Relaxed crystal structures

MgV5O12 (P1), relaxed in r2SCAN+U:
{"group": "P1", "cell": {"a": 5.759, "b": 6.671, "c": 6.746, "alpha": 84.26, "beta": 74.37, "gamma": 75.23}, "sites": [["Mg", "1a", 0.0012, 0.0007, -0.0016], ["V", "1a", 0.4837, 0.8338, 0.1691], ["V", "1a", 0.4937, 0.3066, 0.2852], ["V", "1a", 0.5095, 0.705, 0.692], ["V", "1a", 0.9873, 0.1231, 0.4793], ["V", "1a", 0.9985, 0.5304, 0.8775], ["O", "1a", 0.0074, 0.3041, 0.9968], ["O", "1a", 0.1409, 0.9596, 0.2599], ["O", "1a", 0.2041, 0.2918, 0.4303], ["O", "1a", 0.3023, 0.541, 0.7409], ["O", "1a", 0.4032, 0.8793, 0.8807], ["O", "1a", 0.4739, 0.5433, 0.1648], ["O", "1a", 0.5274, 0.8135, 0.4586], ["O", "1a", 0.6072, 0.1014, 0.1226], ["O", "1a", 0.6912, 0.2736, 0.4476], ["O", "1a", 0.8071, 0.5593, 0.7059], ["O", "1a", 0.8736, 0.7256, 0.0451], ["O", "1a", 0.993, 0.9945, 0.7006]]}

Y3FeO6 (R-3), relaxed in r2SCAN+U:
{"group": "R-3", "cell": {"a": 9.38, "c": 10.746}, "sites": [["Y", "18f", 0.0425, 0.2675, 0.2026], ["Fe", "3a", 0, 0, 0], ["Fe", "3b", 0, 0, 0.5], ["O", "18f", 0.028, 0.1849, 0.8845], ["O", "18f", 0.0279, 0.2043, 0.4029]]}
